Relaxed surfaces of AlLi5As2Se2Te2Cs6 (Pccm)

Miller indices refer to the conventional cell with roughly a = 20.1 Å, b = 8.2 Å, c = 6.7 Å. A slab's termination, or an adsorbate's site, needn't be the most stable one. Unless it was free, the lattice is the bulk crystal's, which may come from another functional.

A (010) slab (4 Al, 8 As, 24 Cs, 20 Li, 8 Se and 8 Te atoms), relaxed in r2SCAN+rVV10:
72
Lattice="6.6456 0 0 0 20.1171 0 0 0 30.344" pbc="T T F"
Cs 3.323 8.191 8.127
Cs 0 11.927 8.127
Cs 3.323 1.714 8.238
Cs 0 18.403 8.238
Cs 0 4.763 8.343
Cs 3.323 15.354 8.343
Te 0 8.299 9.527
Te 3.323 11.818 9.527
As 0 1.433 9.846
Se 3.323 4.886 9.787
Se 0 15.231 9.787
As 3.323 18.684 9.846
Li 1.661 10.059 10.997
Li 4.984 10.059 10.997
Al 1.661 0 11.122
Al 4.984 0 11.122
Li 1.668 3.232 11.128
Li 4.977 3.232 11.128
Li 1.656 6.484 11.06
Li 4.989 6.484 11.06
Li 1.666 13.633 11.06
Li 4.979 13.633 11.06
Li 1.655 16.885 11.128
Li 4.991 16.885 11.128
As 3.323 1.442 12.4
Se 0 4.92 12.445
Se 3.323 15.198 12.445
As 0 18.675 12.4
Te 3.323 8.322 12.479
Te 0 11.795 12.479
Cs 3.323 4.867 13.876
Cs 0 8.27 13.932
Cs 3.323 11.847 13.932
Cs 0 15.25 13.876
Cs 0 1.71 13.988
Cs 3.323 18.407 13.988
Cs 3.323 1.71 16.356
Cs 3.323 8.27 16.412
Cs 0 11.847 16.412
Cs 0 18.407 16.356
Cs 0 4.867 16.468
Cs 3.323 15.25 16.468
As 0 1.442 17.944
Se 3.323 4.92 17.899
Te 0 8.322 17.865
Te 3.323 11.795 17.865
Se 0 15.198 17.899
As 3.323 18.675 17.944
Al 1.661 0 19.222
Al 4.984 0 19.222
Li 1.655 3.232 19.216
Li 4.991 3.232 19.216
Li 1.668 16.885 19.216
Li 4.977 16.885 19.216
Li 1.666 6.484 19.284
Li 4.979 6.484 19.284
Li 1.661 10.059 19.347
Li 4.984 10.059 19.347
Li 1.656 13.633 19.284
Li 4.989 13.633 19.284
As 3.323 1.433 20.498
As 0 18.684 20.498
Se 0 4.886 20.557
Se 3.323 15.231 20.557
Te 3.323 8.299 20.817
Te 0 11.818 20.817
Cs 3.323 4.763 22.001
Cs 0 15.354 22.001
Cs 0 1.714 22.106
Cs 3.323 18.403 22.106
Cs 0 8.191 22.217
Cs 3.323 11.927 22.217

A (110) slab (4 Al, 8 As, 24 Cs, 20 Li, 8 Se and 8 Te atoms), relaxed in r2SCAN+rVV10 with the first 44 atoms held:
72
Lattice="6.6456 0 0 0 21.7212 0 0 0 34.1427" pbc="T T F"
Al 1.661 0 12.607
Al 4.984 0 12.607
Cs 0 13.002 13.072
Se 0 16.683 13.191
As 3.323 1.816 13.254
Cs 3.323 5.528 13.382
Li 1.661 18.736 13.823
Li 4.984 18.736 13.823
As 0 20.874 14.339
Cs 3.323 9.653 14.435
Te 3.323 13.501 14.404
Cs 0 2.655 14.642
Li 1.661 15.747 15.04
Li 4.984 15.747 15.04
Te 0 10.227 15.738
Se 3.323 17.708 15.709
Cs 0 6.504 15.777
Cs 3.323 21.243 15.918
Li 1.661 12.405 16.4
Li 4.984 12.405 16.4
Cs 3.323 3.568 16.883
Cs 0 18.307 17.024
Se 3.323 7.103 17.092
Te 0 14.584 17.063
Li 1.661 9.064 17.761
Li 4.984 9.064 17.761
Cs 0 0.434 18.159
Te 3.323 11.31 18.397
Cs 3.323 15.158 18.366
As 0 3.936 18.462
Li 1.661 6.075 18.978
Li 4.984 6.075 18.978
Cs 3.323 19.283 19.419
As 3.323 1.274 19.546
Se 0 8.128 19.61
Cs 0 11.809 19.729
Al 1.661 3.09 20.194
Al 4.984 3.09 20.194
Cs 0 16.092 20.659
As 3.323 4.905 20.842
Se 0 19.773 20.778
Cs 3.323 8.618 20.969
Li 1.661 0.104 21.41
Li 4.984 0.104 21.41
Cs 0 3.477 8.324
Cs 3.323 0.416 9.246
Se 3.323 3.91 9.583
Li 1.911 5.851 10.353
Li 4.734 5.851 10.353
Cs 0 19.017 10.567
Te 3.323 8.116 10.721
As 0 0.84 10.874
Li 1.683 2.917 11.406
Li 4.962 2.917 11.406
Cs 3.323 16.196 11.832
Se 0 5.06 11.873
Cs 0 8.842 11.927
As 3.323 19.913 11.969
As 0 2.249 21.916
Te 3.323 16.609 22.146
Cs 0 5.804 22.25
Cs 3.323 12.726 22.186
Li 1.642 18.902 22.667
Li 5.004 18.902 22.667
Se 3.323 20.83 23.271
Te 0 13.478 23.403
Cs 3.323 2.644 23.526
Li 1.411 15.711 23.898
Li 5.234 15.711 23.898
Cs 0 21.572 24.589
Te 0 17.863 24.799
Cs 3.323 18.56 26.038

A (100) slab (2 Al, 4 As, 12 Cs, 10 Li, 4 Se and 4 Te atoms), relaxed in r2SCAN+rVV10 with the first 22 atoms held:
36
Lattice="6.6456 0 0 0 8.1922 0 0 0 36.4971" pbc="T T F"
As 0 1.285 12.851
As 3.323 6.908 12.851
Cs 3.323 2.886 13.106
Cs 0 5.306 13.106
Li 1.661 0 14.637
Li 4.984 0 14.637
Cs 0 2.803 16.241
Cs 3.323 5.389 16.241
Se 3.323 1.359 16.3
Se 0 6.833 16.3
Li 1.661 0 17.864
Li 4.984 0 17.864
Te 0 1.435 19.705
Cs 3.323 2.858 19.664
Cs 0 5.334 19.664
Te 3.323 6.757 19.705
Li 1.661 0 21.472
Li 4.984 0 21.472
Te 3.323 1.435 23.24
Te 0 6.757 23.24
Cs 0 2.858 23.28
Cs 3.323 5.334 23.28
Li 1.661 0 8.706
Cs 6.546 2.815 9.547
Cs 3.423 5.377 9.547
As 3.29 1.292 9.996
As 0.033 6.9 9.996
Al 4.984 0 11.398
Al 1.661 0 11.473
Li 4.984 0 24.938
Li 1.661 0 25.147
Se 6.53 1.469 26.595
Se 3.438 6.723 26.595
Cs 3.202 2.843 26.8
Cs 0.121 5.349 26.8
Li 4.984 0 27.647

A (100) slab (2 Al, 4 As, 12 Cs, 10 Li, 4 Se and 4 Te atoms), relaxed in r2SCAN+rVV10:
36
Lattice="6.6456 0 0 0 8.1922 0 0 0 36.4971" pbc="T T F"
Li 1.661 0 8.733
Cs 6.584 2.868 9.941
Cs 3.384 5.324 9.941
Te 3.299 1.498 9.982
Te 0.024 6.695 9.982
Li 1.661 0 11.824
Li 4.984 0 11.784
Se 6.633 1.374 13.351
Cs 3.31 2.819 13.441
Cs 0.012 5.374 13.441
Se 3.336 6.818 13.351
Li 1.661 0 15.02
Li 4.984 0 15.011
Cs 6.642 2.885 16.557
Cs 3.326 5.308 16.557
As 3.321 1.282 16.81
As 0.002 6.91 16.81
Al 1.661 0 18.25
Al 4.984 0 18.247
As 6.644 1.282 19.687
As 3.325 6.91 19.687
Cs 3.32 2.885 19.94
Cs 0.003 5.308 19.94
Li 1.661 0 21.486
Li 4.984 0 21.477
Se 3.31 1.374 23.146
Cs 6.633 2.819 23.057
Cs 3.335 5.374 23.057
Se 0.013 6.818 23.146
Li 1.661 0 24.713
Li 4.984 0 24.673
Te 6.622 1.498 26.516
Te 3.346 6.695 26.516
Cs 3.262 2.868 26.557
Cs 0.061 5.324 26.557
Li 4.984 0 27.764

A (010) slab (6 Al, 12 As, 36 Cs, 30 Li, 12 Se and 12 Te atoms), relaxed in r2SCAN+rVV10 with the first 36 atoms held:
108
Lattice="6.6456 0 0 0 20.1171 0 0 0 38.5362" pbc="T T F"
Cs 3.323 1.692 16.382
Cs 3.323 8.25 16.41
Cs 0 11.867 16.41
Cs 0 18.425 16.382
Cs 0 4.828 16.465
Cs 3.323 15.289 16.465
Te 0 8.291 17.833
Te 3.323 11.826 17.833
Se 3.323 4.887 17.909
Se 0 15.231 17.909
As 0 1.437 17.984
As 3.323 18.68 17.984
Al 1.661 0 19.268
Al 4.984 0 19.268
Li 1.661 3.224 19.268
Li 4.984 3.224 19.268
Li 1.661 6.451 19.268
Li 4.984 6.451 19.268
Li 1.661 10.059 19.268
Li 4.984 10.059 19.268
Li 1.661 13.667 19.268
Li 4.984 13.667 19.268
Li 1.661 16.893 19.268
Li 4.984 16.893 19.268
As 3.323 1.437 20.553
Se 0 4.887 20.627
Se 3.323 15.231 20.627
As 0 18.68 20.553
Te 3.323 8.291 20.704
Te 0 11.826 20.704
Cs 3.323 4.828 22.071
Cs 0 8.25 22.126
Cs 3.323 11.867 22.126
Cs 0 15.289 22.071
Cs 0 1.692 22.154
Cs 3.323 18.425 22.154
Cs 3.323 8.187 8.124
Cs 0 11.93 8.124
Cs 3.323 1.712 8.238
Cs 0 18.405 8.238
Cs 0 4.758 8.35
Cs 3.323 15.359 8.35
Te 0 8.293 9.527
Te 3.323 11.824 9.527
Se 3.323 4.879 9.791
Se 0 15.238 9.791
As 0 1.431 9.851
As 3.323 18.687 9.851
Li 1.661 10.059 10.992
Li 4.984 10.059 10.992
Al 1.661 0 11.129
Al 4.984 0 11.129
Li 1.67 3.23 11.134
Li 4.976 3.23 11.134
Li 1.662 6.476 11.067
Li 4.984 6.476 11.067
Li 1.661 13.641 11.067
Li 4.985 13.641 11.067
Li 1.653 16.888 11.134
Li 4.993 16.888 11.134
As 3.323 1.439 12.412
Se 0 4.91 12.448
Se 3.323 15.207 12.448
As 0 18.678 12.412
Te 3.323 8.319 12.475
Te 0 11.798 12.475
Cs 3.323 4.864 13.886
Cs 0 8.268 13.922
Cs 3.323 11.85 13.922
Cs 0 15.254 13.886
Cs 0 1.707 13.997
Cs 3.323 18.41 13.997
Cs 3.323 1.707 24.539
Cs 0 18.41 24.539
Cs 3.323 8.268 24.614
Cs 0 11.85 24.614
Cs 0 4.864 24.651
Cs 3.323 15.254 24.651
As 0 1.439 26.124
Se 3.323 4.91 26.089
Te 0 8.319 26.061
Te 3.323 11.798 26.061
Se 0 15.207 26.089
As 3.323 18.678 26.124
Al 1.661 0 27.408
Al 4.984 0 27.408
Li 1.653 3.23 27.402
Li 4.993 3.23 27.402
Li 1.67 16.888 27.402
Li 4.976 16.888 27.402
Li 1.661 6.476 27.469
Li 4.985 6.476 27.469
Li 1.661 10.059 27.544
Li 4.984 10.059 27.544
Li 1.662 13.641 27.469
Li 4.984 13.641 27.469
As 3.323 1.431 28.685
Se 0 4.879 28.746
Se 3.323 15.238 28.746
As 0 18.687 28.685
Te 3.323 8.293 29.009
Te 0 11.824 29.009
Cs 3.323 4.758 30.186
Cs 0 15.359 30.186
Cs 0 1.712 30.298
Cs 3.323 18.405 30.298
Cs 0 8.187 30.413
Cs 3.323 11.93 30.413
